Relaxed structures from a DFT study of these cases:
- bis(ethylbenzene)molybdenum adsorbed on bare TiN(100)
- the reaction Mo(PhEt)2 → C16H19Mo* + H* (by C-H scission, with the H going to the surface's N; Mo(PhEt)2 = bis(ethylbenzene)molybdenum) on bare TiN(100)
- the reaction Mo(PhEt)2 → C16H19Mo* + H* (by C-H scission, on the surface's metal atoms; Mo(PhEt)2 = bis(ethylbenzene)molybdenum) on bare TiN(100)
- the reaction Mo(PhEt)2 → Mo(PhEt)* + PhEt* (Mo(PhEt)2 = bis(ethylbenzene)molybdenum) on bare TiN(100)

They can include metastable forms and reference structures, such as a clean host or a free molecule. Learned potentials proposed many of the starting structures, and made any amorphous part.

A slab (C16H20MoN52Ti52), relaxed in r2SCAN+rVV10 with the first 52 atoms held:
141
Lattice="10.77 0 0 0 10.77 0 0 0 30" pbc="T T F"
N 0 0 6
Ti 2.071 0.414 6
N 4.142 0.828 6
Ti 6.214 1.243 6
N 8.285 1.657 6
Ti 10.356 2.071 6
N 1.657 2.485 6
Ti 3.728 2.9 6
N 5.799 3.314 6
Ti 7.87 3.728 6
N 9.942 4.142 6
Ti 1.243 4.557 6
N 3.314 4.971 6
Ti 5.385 5.385 6
N 7.456 5.799 6
Ti 9.527 6.214 6
N 0.828 6.628 6
Ti 2.9 7.042 6
N 4.971 7.456 6
Ti 7.042 7.87 6
N 9.113 8.285 6
Ti 0.414 8.699 6
N 2.485 9.113 6
Ti 4.557 9.527 6
N 6.628 9.942 6
Ti 8.699 10.356 6
Ti 0 0 8.112
N 2.071 0.414 8.112
Ti 4.142 0.828 8.112
N 6.214 1.243 8.112
Ti 8.285 1.657 8.112
N 10.356 2.071 8.112
Ti 1.657 2.485 8.112
N 3.728 2.9 8.112
Ti 5.799 3.314 8.112
N 7.87 3.728 8.112
Ti 9.942 4.142 8.112
N 1.243 4.557 8.112
Ti 3.314 4.971 8.112
N 5.385 5.385 8.112
Ti 7.456 5.799 8.112
N 9.527 6.214 8.112
Ti 0.828 6.628 8.112
N 2.9 7.042 8.112
Ti 4.971 7.456 8.112
N 7.042 7.87 8.112
Ti 9.113 8.285 8.112
N 0.414 8.699 8.112
Ti 2.485 9.113 8.112
N 4.557 9.527 8.112
Ti 6.628 9.942 8.112
N 8.699 10.356 8.112
N -0.001 0 10.24
Ti 2.071 0.415 10.228
N 4.143 0.829 10.241
Ti 6.215 1.239 10.231
N 8.285 1.657 10.243
Ti 10.358 2.071 10.233
N 1.658 2.486 10.235
Ti 3.728 2.9 10.228
N 5.8 3.314 10.244
Ti 7.872 3.728 10.229
N 9.942 4.142 10.241
Ti 1.242 4.555 10.229
N 3.314 4.971 10.242
Ti 5.386 5.386 10.226
N 7.456 5.8 10.243
Ti 9.527 6.213 10.229
N 0.828 6.628 10.241
Ti 2.9 7.041 10.227
N 4.97 7.456 10.242
Ti 7.041 7.874 10.233
N 9.112 8.284 10.237
Ti 0.411 8.7 10.227
N 2.485 9.113 10.244
Ti 4.56 9.527 10.231
N 6.628 9.942 10.24
Ti 8.696 10.355 10.234
Ti 4.142 0.831 12.235
Ti 8.284 1.659 12.238
Ti 1.663 2.489 12.234
Ti 5.799 3.314 12.24
Ti 9.943 4.148 12.241
Ti 3.315 4.971 12.238
Ti 7.455 5.797 12.239
Ti 0.829 6.627 12.235
Ti 4.968 7.455 12.239
Ti 9.113 8.277 12.234
Ti 2.484 9.112 12.239
Ti 6.623 9.94 12.248
Ti 0.004 10.768 12.241
N 2.072 0.413 12.379
N 6.213 1.244 12.395
N 10.355 2.073 12.384
N 3.73 2.9 12.392
N 7.871 3.729 12.397
N 1.245 4.558 12.388
N 5.385 5.385 12.393
N 9.528 6.213 12.391
N 2.899 7.042 12.396
N 7.041 7.867 12.392
N 0.415 8.698 12.384
N 4.552 9.527 12.395
N 8.697 10.356 12.378
H 0.868 1.668 14.447
H 9.596 9.458 14.446
H 6.898 9.243 14.754
H 8.151 0.644 15.034
H 0.382 4.434 14.976
H 2.831 0.249 15.071
H 5.812 10.622 15.064
H 9.459 2.578 15.16
H 0.717 8.02 15.226
H 9.548 5.048 15.414
C 1.125 1.519 15.493
C 9.779 9.323 15.509
C 6.602 9.999 15.493
C 2.224 0.701 15.849
C 10.383 4.43 15.756
C 7.804 0.078 15.907
C 0.082 8.517 15.953
C 9.924 3.001 16.058
H 6.181 9.452 16.34
C 8.946 10.021 16.424
C 0.288 2.109 16.475
H 0.041 4.907 16.641
H 7.508 0.81 16.663
H 9.159 3.008 16.84
Mo 0.344 10.616 16.834
C 2.507 0.467 17.216
C 0.334 8.39 17.34
H 3.343 10.609 17.499
H 1.165 7.789 17.69
C 0.589 1.869 17.842
C 9.202 9.873 17.813
C 1.691 1.058 18.212
C 10.272 9.064 18.269
H 8.585 10.407 18.528
H 10.73 2.308 18.609
H 1.899 0.876 19.259
H 10.471 8.982 19.332

A slab (C16H20MoN52Ti52), relaxed in r2SCAN+rVV10 with the first 52 atoms held:
141
Lattice="10.77 0 0 0 10.77 0 0 0 30" pbc="T T F"
N 0 0 6
Ti 2.071 0.414 6
N 4.142 0.828 6
Ti 6.214 1.243 6
N 8.285 1.657 6
Ti 10.356 2.071 6
N 1.657 2.485 6
Ti 3.728 2.9 6
N 5.799 3.314 6
Ti 7.87 3.728 6
N 9.942 4.142 6
Ti 1.243 4.557 6
N 3.314 4.971 6
Ti 5.385 5.385 6
N 7.456 5.799 6
Ti 9.527 6.214 6
N 0.828 6.628 6
Ti 2.9 7.042 6
N 4.971 7.456 6
Ti 7.042 7.87 6
N 9.113 8.285 6
Ti 0.414 8.699 6
N 2.485 9.113 6
Ti 4.557 9.527 6
N 6.628 9.942 6
Ti 8.699 10.356 6
Ti 0 0 8.112
N 2.071 0.414 8.112
Ti 4.142 0.828 8.112
N 6.214 1.243 8.112
Ti 8.285 1.657 8.112
N 10.356 2.071 8.112
Ti 1.657 2.485 8.112
N 3.728 2.9 8.112
Ti 5.799 3.314 8.112
N 7.87 3.728 8.112
Ti 9.942 4.142 8.112
N 1.243 4.557 8.112
Ti 3.314 4.971 8.112
N 5.385 5.385 8.112
Ti 7.456 5.799 8.112
N 9.527 6.214 8.112
Ti 0.828 6.628 8.112
N 2.9 7.042 8.112
Ti 4.971 7.456 8.112
N 7.042 7.87 8.112
Ti 9.113 8.285 8.112
N 0.414 8.699 8.112
Ti 2.485 9.113 8.112
N 4.557 9.527 8.112
Ti 6.628 9.942 8.112
N 8.699 10.356 8.112
N 0 0 10.243
Ti 2.072 0.413 10.229
N 4.142 0.829 10.243
Ti 6.212 1.244 10.23
N 8.284 1.657 10.242
Ti 10.355 2.073 10.226
N 1.657 2.486 10.244
Ti 3.729 2.902 10.233
N 5.798 3.314 10.239
Ti 7.866 3.729 10.23
N 9.941 4.143 10.243
Ti 1.245 4.56 10.232
N 3.314 4.97 10.241
Ti 5.381 5.385 10.232
N 7.456 5.8 10.241
Ti 9.529 6.214 10.23
N 0.828 6.627 10.239
Ti 2.9 7.042 10.217
N 4.972 7.456 10.241
Ti 7.041 7.869 10.229
N 9.113 8.284 10.244
Ti 0.416 8.697 10.233
N 2.486 9.114 10.24
Ti 4.556 9.526 10.231
N 6.628 9.941 10.244
Ti 8.7 10.355 10.228
Ti 0.002 0.001 12.238
Ti 4.141 0.826 12.238
Ti 8.284 1.657 12.238
Ti 1.657 2.487 12.239
Ti 5.797 3.313 12.24
Ti 9.94 4.143 12.238
Ti 3.311 4.982 12.25
Ti 7.457 5.801 12.235
Ti 0.835 6.628 12.244
Ti 4.962 7.461 12.245
Ti 9.114 8.283 12.24
Ti 2.486 9.106 12.243
Ti 6.628 9.94 12.239
N 2.903 7.043 12.326
N 2.07 0.415 12.399
N 6.214 1.242 12.396
N 10.355 2.071 12.395
N 3.726 2.898 12.396
N 7.869 3.729 12.399
N 1.239 4.553 12.386
N 5.383 5.386 12.37
N 9.527 6.213 12.399
N 7.043 7.871 12.4
N 0.413 8.701 12.392
N 4.558 9.53 12.391
N 8.699 10.356 12.395
H 5.01 3.467 14.702
H 6.264 5.667 14.756
H 0.896 5.668 15.191
C 1.845 6.192 15.249
C 1.884 7.611 15.245
H 0.965 8.183 15.185
C 3.057 5.441 15.333
C 3.133 8.274 15.341
H 3.001 4.358 15.365
H 3.176 9.359 15.363
C 4.315 6.094 15.459
C 4.336 7.521 15.454
H 6.528 3.392 15.615
C 5.532 3.837 15.593
C 5.624 5.353 15.592
H 5.286 8.038 15.559
H 4.975 3.466 16.456
H 6.125 5.699 16.502
Mo 2.929 6.869 17.117
H 0.29 6.663 18.649
H 3.973 3.665 18.658
H 5.415 4.668 18.713
H 1.327 8.936 18.707
H 1.727 4.627 18.825
C 1.362 6.767 18.773
C 1.948 8.053 18.805
C 2.179 5.613 18.861
C 3.353 8.184 18.923
H 3.809 9.167 18.931
C 3.589 5.729 19.001
C 4.163 7.024 19.032
H 5.241 7.126 19.111
C 4.439 4.505 19.181
C 4.625 4.155 20.658
H 5.237 3.259 20.776
H 3.661 3.974 21.137
H 5.112 4.973 21.192

A slab (C16H20MoN52Ti52), relaxed in r2SCAN+rVV10 with the first 52 atoms held:
141
Lattice="10.77 0 0 0 10.77 0 0 0 30" pbc="T T F"
N 0 0 6
Ti 2.071 0.414 6
N 4.142 0.828 6
Ti 6.214 1.243 6
N 8.285 1.657 6
Ti 10.356 2.071 6
N 1.657 2.485 6
Ti 3.728 2.9 6
N 5.799 3.314 6
Ti 7.87 3.728 6
N 9.942 4.142 6
Ti 1.243 4.557 6
N 3.314 4.971 6
Ti 5.385 5.385 6
N 7.456 5.799 6
Ti 9.527 6.214 6
N 0.828 6.628 6
Ti 2.9 7.042 6
N 4.971 7.456 6
Ti 7.042 7.87 6
N 9.113 8.285 6
Ti 0.414 8.699 6
N 2.485 9.113 6
Ti 4.557 9.527 6
N 6.628 9.942 6
Ti 8.699 10.356 6
Ti 0 0 8.112
N 2.071 0.414 8.112
Ti 4.142 0.828 8.112
N 6.214 1.243 8.112
Ti 8.285 1.657 8.112
N 10.356 2.071 8.112
Ti 1.657 2.485 8.112
N 3.728 2.9 8.112
Ti 5.799 3.314 8.112
N 7.87 3.728 8.112
Ti 9.942 4.142 8.112
N 1.243 4.557 8.112
Ti 3.314 4.971 8.112
N 5.385 5.385 8.112
Ti 7.456 5.799 8.112
N 9.527 6.214 8.112
Ti 0.828 6.628 8.112
N 2.9 7.042 8.112
Ti 4.971 7.456 8.112
N 7.042 7.87 8.112
Ti 9.113 8.285 8.112
N 0.414 8.699 8.112
Ti 2.485 9.113 8.112
N 4.557 9.527 8.112
Ti 6.628 9.942 8.112
N 8.699 10.356 8.112
N 0 0 10.244
Ti 2.071 0.413 10.227
N 4.143 0.828 10.243
Ti 6.214 1.243 10.227
N 8.285 1.657 10.244
Ti 10.355 2.073 10.229
N 1.656 2.486 10.243
Ti 3.727 2.901 10.227
N 5.799 3.315 10.244
Ti 7.871 3.732 10.232
N 9.941 4.142 10.239
Ti 1.24 4.558 10.232
N 3.314 4.971 10.244
Ti 5.387 5.388 10.234
N 7.455 5.799 10.242
Ti 9.525 6.214 10.218
N 0.829 6.628 10.24
Ti 2.9 7.041 10.231
N 4.972 7.456 10.239
Ti 7.045 7.868 10.231
N 9.113 8.286 10.241
Ti 0.413 8.697 10.231
N 2.486 9.112 10.243
Ti 4.559 9.525 10.23
N 6.629 9.942 10.239
Ti 8.7 10.353 10.231
Ti 10.768 0 12.239
Ti 4.143 0.829 12.238
Ti 8.286 1.658 12.239
Ti 1.655 2.485 12.239
Ti 5.799 3.315 12.239
Ti 9.94 4.149 12.239
Ti 3.312 4.972 12.24
Ti 0.823 6.627 12.242
Ti 4.969 7.455 12.239
Ti 9.121 8.277 12.25
Ti 2.486 9.112 12.238
Ti 6.63 9.944 12.233
Ti 7.465 5.801 12.253
N 9.527 6.216 12.325
N 2.072 0.415 12.395
N 6.213 1.244 12.394
N 10.356 2.07 12.399
N 3.728 2.899 12.395
N 7.869 3.725 12.389
N 1.243 4.556 12.395
N 5.383 5.384 12.4
N 2.9 7.043 12.4
N 7.042 7.869 12.362
N 0.417 8.702 12.388
N 4.559 9.528 12.398
N 8.698 10.357 12.4
H 6.878 8.94 14.636
H 5.309 6.968 14.794
H 8.915 4.011 15.249
H 0.456 4.997 15.253
C 9.051 5.088 15.272
C 10.355 5.644 15.275
C 7.904 5.934 15.329
C 10.511 7.052 15.326
H 0.732 7.495 15.336
H 6.92 5.481 15.367
C 8.046 7.351 15.41
C 9.364 7.895 15.376
H 9.495 8.971 15.435
C 6.873 8.293 15.525
C 5.51 7.635 15.642
H 4.721 8.388 15.671
H 7.045 8.957 16.377
H 5.437 7.023 16.545
Mo 9.252 6.404 17.106
H 9.168 9.973 17.511
C 9.009 10.146 18.576
H 8.478 0.322 18.695
H 10.191 3.959 18.687
H 7.72 4.352 18.78
C 9.803 4.966 18.789
C 8.406 5.188 18.834
H 0.989 5.903 18.789
C 10.689 6.066 18.844
H 7.192 9.009 18.792
C 10.183 7.387 18.941
C 7.908 6.51 18.95
H 6.837 6.678 18.984
C 8.782 7.626 19.006
H 0.106 8.218 18.967
H 9.986 10.261 19.046
C 8.21 9.007 19.196
H 8.103 9.187 20.273

A slab (C16H20MoN52Ti52), relaxed in r2SCAN+rVV10 with the first 52 atoms held:
141
Lattice="10.77 0 0 0 10.77 0 0 0 30" pbc="T T F"
N 0 0 6
Ti 2.071 0.414 6
N 4.142 0.828 6
Ti 6.214 1.243 6
N 8.285 1.657 6
Ti 10.356 2.071 6
N 1.657 2.485 6
Ti 3.728 2.9 6
N 5.799 3.314 6
Ti 7.87 3.728 6
N 9.942 4.142 6
Ti 1.243 4.557 6
N 3.314 4.971 6
Ti 5.385 5.385 6
N 7.456 5.799 6
Ti 9.527 6.214 6
N 0.828 6.628 6
Ti 2.9 7.042 6
N 4.971 7.456 6
Ti 7.042 7.87 6
N 9.113 8.285 6
Ti 0.414 8.699 6
N 2.485 9.113 6
Ti 4.557 9.527 6
N 6.628 9.942 6
Ti 8.699 10.356 6
Ti 0 0 8.112
N 2.071 0.414 8.112
Ti 4.142 0.828 8.112
N 6.214 1.243 8.112
Ti 8.285 1.657 8.112
N 10.356 2.071 8.112
Ti 1.657 2.485 8.112
N 3.728 2.9 8.112
Ti 5.799 3.314 8.112
N 7.87 3.728 8.112
Ti 9.942 4.142 8.112
N 1.243 4.557 8.112
Ti 3.314 4.971 8.112
N 5.385 5.385 8.112
Ti 7.456 5.799 8.112
N 9.527 6.214 8.112
Ti 0.828 6.628 8.112
N 2.9 7.042 8.112
Ti 4.971 7.456 8.112
N 7.042 7.87 8.112
Ti 9.113 8.285 8.112
N 0.414 8.699 8.112
Ti 2.485 9.113 8.112
N 4.557 9.527 8.112
Ti 6.628 9.942 8.112
N 8.699 10.356 8.112
N 0 0.001 10.244
Ti 2.073 0.415 10.231
N 4.142 0.829 10.242
Ti 6.213 1.245 10.222
N 8.284 1.657 10.242
Ti 10.353 2.07 10.228
N 1.657 2.485 10.242
Ti 3.734 2.898 10.232
N 5.799 3.314 10.243
Ti 7.865 3.724 10.233
N 9.941 4.141 10.242
Ti 1.245 4.556 10.226
N 3.315 4.971 10.242
Ti 5.386 5.38 10.233
N 7.456 5.798 10.242
Ti 9.527 6.212 10.226
N 0.829 6.628 10.241
Ti 2.901 7.045 10.227
N 4.971 7.456 10.242
Ti 7.041 7.871 10.227
N 9.113 8.285 10.241
Ti 0.414 8.7 10.227
N 2.486 9.115 10.243
Ti 4.557 9.532 10.233
N 6.627 9.942 10.235
Ti 8.696 10.358 10.233
Ti 10.769 0.001 12.24
Ti 4.15 0.83 12.25
Ti 8.278 1.655 12.246
Ti 1.655 2.484 12.236
Ti 9.943 4.142 12.236
Ti 3.314 4.973 12.235
Ti 7.455 5.798 12.236
Ti 0.829 6.627 12.237
Ti 4.971 7.456 12.238
Ti 9.116 8.284 12.235
Ti 2.484 9.115 12.238
Ti 6.628 9.941 12.234
N 6.215 1.239 12.337
Ti 5.801 3.306 12.263
N 2.07 0.415 12.401
N 10.356 2.072 12.399
N 3.721 2.903 12.371
N 7.875 3.732 12.38
N 1.242 4.557 12.395
N 5.384 5.389 12.399
N 9.528 6.213 12.395
N 2.899 7.043 12.395
N 7.043 7.866 12.389
N 0.414 8.699 12.395
N 4.558 9.526 12.393
N 8.699 10.353 12.397
H 7.029 9.258 14.636
H 4.64 8.733 15.046
H 5.609 4.191 15.149
C 4.695 2.213 15.25
H 3.681 2.587 15.184
C 5.789 3.121 15.202
C 7.12 2.624 15.3
H 7.956 3.313 15.274
H 4.089 0.14 15.417
C 4.934 0.818 15.365
C 7.346 1.23 15.425
C 6.26 0.309 15.467
H 8.362 0.854 15.513
C 6.555 9.605 15.571
C 5.363 8.709 15.867
H 5.687 7.675 15.995
H 7.331 9.465 16.332
H 4.848 9.021 16.779
Mo 5.958 1.886 17.1
H 5.121 4.429 18.567
H 3.454 2.572 18.726
C 5.457 3.409 18.714
H 7.569 3.92 18.724
C 4.513 2.358 18.803
C 6.842 3.121 18.797
H 6.111 9.382 18.779
H 7.776 9.939 18.757
H 4.23 0.216 19.005
C 6.341 0.714 19.032
C 4.955 1.021 18.957
H 8.335 1.561 19
C 7.273 1.782 18.96
C 6.811 10.076 19.254
C 6.943 9.743 20.741
H 7.29 8.719 20.886
H 5.982 9.852 21.248
H 7.652 10.415 21.227

A slab (C16H20MoN52Ti52), relaxed in r2SCAN+rVV10 with the first 52 atoms held:
141
Lattice="10.77 0 0 0 10.77 0 0 0 30" pbc="T T F"
N 0 0 6
Ti 2.071 0.414 6
N 4.142 0.828 6
Ti 6.214 1.243 6
N 8.285 1.657 6
Ti 10.356 2.071 6
N 1.657 2.485 6
Ti 3.728 2.9 6
N 5.799 3.314 6
Ti 7.87 3.728 6
N 9.942 4.142 6
Ti 1.243 4.557 6
N 3.314 4.971 6
Ti 5.385 5.385 6
N 7.456 5.799 6
Ti 9.527 6.214 6
N 0.828 6.628 6
Ti 2.9 7.042 6
N 4.971 7.456 6
Ti 7.042 7.87 6
N 9.113 8.285 6
Ti 0.414 8.699 6
N 2.485 9.113 6
Ti 4.557 9.527 6
N 6.628 9.942 6
Ti 8.699 10.356 6
Ti 0 0 8.112
N 2.071 0.414 8.112
Ti 4.142 0.828 8.112
N 6.214 1.243 8.112
Ti 8.285 1.657 8.112
N 10.356 2.071 8.112
Ti 1.657 2.485 8.112
N 3.728 2.9 8.112
Ti 5.799 3.314 8.112
N 7.87 3.728 8.112
Ti 9.942 4.142 8.112
N 1.243 4.557 8.112
Ti 3.314 4.971 8.112
N 5.385 5.385 8.112
Ti 7.456 5.799 8.112
N 9.527 6.214 8.112
Ti 0.828 6.628 8.112
N 2.9 7.042 8.112
Ti 4.971 7.456 8.112
N 7.042 7.87 8.112
Ti 9.113 8.285 8.112
N 0.414 8.699 8.112
Ti 2.485 9.113 8.112
N 4.557 9.527 8.112
Ti 6.628 9.942 8.112
N 8.699 10.356 8.112
N 0.001 0 10.24
Ti 2.069 0.413 10.231
N 4.143 0.828 10.244
Ti 6.217 1.241 10.233
N 8.285 1.658 10.239
Ti 10.354 2.069 10.232
N 1.657 2.485 10.243
Ti 3.73 2.899 10.227
N 5.8 3.314 10.243
Ti 7.871 3.726 10.23
N 9.941 4.142 10.243
Ti 1.242 4.556 10.226
N 3.314 4.971 10.242
Ti 5.386 5.387 10.228
N 7.456 5.8 10.244
Ti 9.526 6.215 10.23
N 0.827 6.628 10.242
Ti 2.898 7.044 10.228
N 4.971 7.457 10.243
Ti 7.044 7.873 10.233
N 9.113 8.284 10.243
Ti 0.411 8.701 10.232
N 2.485 9.114 10.24
Ti 4.558 9.528 10.231
N 6.627 9.941 10.239
Ti 8.699 10.356 10.217
Ti 10.759 0.004 12.245
Ti 4.143 0.827 12.239
Ti 8.285 1.651 12.245
Ti 1.657 2.485 12.237
Ti 5.801 3.315 12.239
Ti 9.94 4.141 12.239
Ti 3.313 4.971 12.238
Ti 7.458 5.801 12.24
Ti 0.826 6.625 12.236
Ti 4.969 7.458 12.239
Ti 2.485 9.116 12.237
Ti 6.635 9.943 12.243
Ti 9.113 8.292 12.251
N 8.702 10.353 12.32
N 2.071 0.415 12.398
N 6.212 1.245 12.391
N 10.357 2.075 12.387
N 3.728 2.901 12.395
N 7.87 3.73 12.4
N 1.243 4.557 12.394
N 5.384 5.385 12.395
N 9.528 6.211 12.399
N 2.898 7.042 12.397
N 7.04 7.868 12.389
N 0.413 8.699 12.374
N 4.555 9.528 12.401
H 1.31 8.938 14.704
H 6.519 0.132 15.135
H 8.323 1.882 15.139
C 8.584 0.827 15.203
C 7.562 10.607 15.202
C 9.953 0.444 15.309
H 2.083 0.463 15.26
H 10.71 1.219 15.336
H 7.15 8.476 15.323
C 7.919 9.24 15.313
C 9.285 8.866 15.451
C 10.323 9.849 15.466
H 9.545 7.819 15.579
C 0.982 9.402 15.647
C 1.964 10.491 16.053
H 2.949 10.06 16.243
H 0.988 8.595 16.387
H 1.63 0.232 16.959
Mo 8.801 10.364 17.087
H 6.277 0.386 18.616
H 8.67 7.034 18.594
C 7.315 0.097 18.736
H 8.065 2.132 18.65
H 10.365 7.468 18.739
C 8.326 1.086 18.76
H 6.884 8.738 18.827
C 7.66 9.495 18.849
C 9.682 0.702 18.873
H 10.461 1.456 18.871
C 9.016 9.097 18.987
C 10.021 10.099 18.991
H 0.292 9.803 19.069
C 9.373 7.649 19.162
C 9.354 7.237 20.635
H 9.613 6.184 20.753
H 8.364 7.394 21.068
H 10.065 7.83 21.213

A slab (C16H20MoN52Ti52), relaxed in r2SCAN+rVV10 with the first 52 atoms held:
141
Lattice="10.77 0 0 0 10.77 0 0 0 30" pbc="T T F"
N 0 0 6
Ti 2.071 0.414 6
N 4.142 0.828 6
Ti 6.214 1.243 6
N 8.285 1.657 6
Ti 10.356 2.071 6
N 1.657 2.485 6
Ti 3.728 2.9 6
N 5.799 3.314 6
Ti 7.87 3.728 6
N 9.942 4.142 6
Ti 1.243 4.557 6
N 3.314 4.971 6
Ti 5.385 5.385 6
N 7.456 5.799 6
Ti 9.527 6.214 6
N 0.828 6.628 6
Ti 2.9 7.042 6
N 4.971 7.456 6
Ti 7.042 7.87 6
N 9.113 8.285 6
Ti 0.414 8.699 6
N 2.485 9.113 6
Ti 4.557 9.527 6
N 6.628 9.942 6
Ti 8.699 10.356 6
Ti 0 0 8.112
N 2.071 0.414 8.112
Ti 4.142 0.828 8.112
N 6.214 1.243 8.112
Ti 8.285 1.657 8.112
N 10.356 2.071 8.112
Ti 1.657 2.485 8.112
N 3.728 2.9 8.112
Ti 5.799 3.314 8.112
N 7.87 3.728 8.112
Ti 9.942 4.142 8.112
N 1.243 4.557 8.112
Ti 3.314 4.971 8.112
N 5.385 5.385 8.112
Ti 7.456 5.799 8.112
N 9.527 6.214 8.112
Ti 0.828 6.628 8.112
N 2.9 7.042 8.112
Ti 4.971 7.456 8.112
N 7.042 7.87 8.112
Ti 9.113 8.285 8.112
N 0.414 8.699 8.112
Ti 2.485 9.113 8.112
N 4.557 9.527 8.112
Ti 6.628 9.942 8.112
N 8.699 10.356 8.112
N -0.001 0 10.244
Ti 2.072 0.415 10.227
N 4.142 0.829 10.242
Ti 6.214 1.239 10.23
N 8.285 1.656 10.24
Ti 10.356 2.074 10.231
N 1.657 2.485 10.243
Ti 3.728 2.901 10.229
N 5.799 3.313 10.237
Ti 7.873 3.728 10.23
N 9.942 4.142 10.241
Ti 1.24 4.556 10.232
N 3.313 4.971 10.243
Ti 5.386 5.386 10.226
N 7.456 5.801 10.237
Ti 9.527 6.21 10.231
N 0.829 6.628 10.243
Ti 2.901 7.042 10.229
N 4.971 7.457 10.233
Ti 7.04 7.875 10.234
N 9.113 8.284 10.243
Ti 0.414 8.699 10.225
N 2.486 9.114 10.243
Ti 4.561 9.528 10.232
N 6.628 9.942 10.24
Ti 8.695 10.355 10.23
Ti 0.001 0 12.239
Ti 4.141 0.83 12.238
Ti 8.283 1.655 12.234
Ti 1.657 2.486 12.24
Ti 5.798 3.309 12.233
Ti 9.942 4.142 12.248
Ti 3.316 4.969 12.24
Ti 7.457 5.802 12.232
Ti 0.829 6.629 12.238
Ti 4.969 7.454 12.231
Ti 9.115 8.286 12.238
Ti 2.485 9.114 12.239
Ti 6.628 9.944 12.252
N 2.071 0.414 12.393
N 6.213 1.244 12.389
N 10.356 2.07 12.393
N 3.729 2.9 12.398
N 7.869 3.729 12.378
N 1.244 4.557 12.398
N 5.384 5.384 12.372
N 9.528 6.215 12.392
N 2.899 7.041 12.391
N 7.042 7.87 12.392
N 0.415 8.699 12.394
N 4.552 9.528 12.386
N 8.702 10.356 12.392
H 6.371 4.27 14.503
H 4.891 7.479 14.565
H 5.837 9.909 14.727
H 9.141 3.462 14.801
H 8.248 5.813 14.946
H 10.435 4.666 15.032
H 7.538 10.372 15.011
H 7.324 7.922 15.15
H 4.296 3.197 15.406
H 2.779 6.427 15.368
C 9.558 4.199 15.496
C 6.647 9.933 15.469
C 6.24 4.148 15.576
C 4.711 7.375 15.631
C 8.505 5.248 15.852
C 6.934 8.52 15.981
C 5.061 3.558 16.088
C 3.511 6.783 16.087
H 6.314 10.6 16.267
H 9.899 3.654 16.378
C 7.255 4.65 16.433
C 5.704 7.85 16.525
H 8.921 5.977 16.554
H 7.709 8.546 16.752
Mo 5.273 5.644 16.983
C 4.885 3.458 17.49
C 3.29 6.653 17.48
C 7.069 4.531 17.837
H 2.384 6.185 17.846
H 3.98 3.021 17.896
C 5.463 7.716 17.918
C 5.895 3.937 18.362
C 4.266 7.123 18.393
H 7.827 4.917 18.51
H 6.214 8.056 18.623
H 5.761 3.864 19.435
H 4.105 7.015 19.459
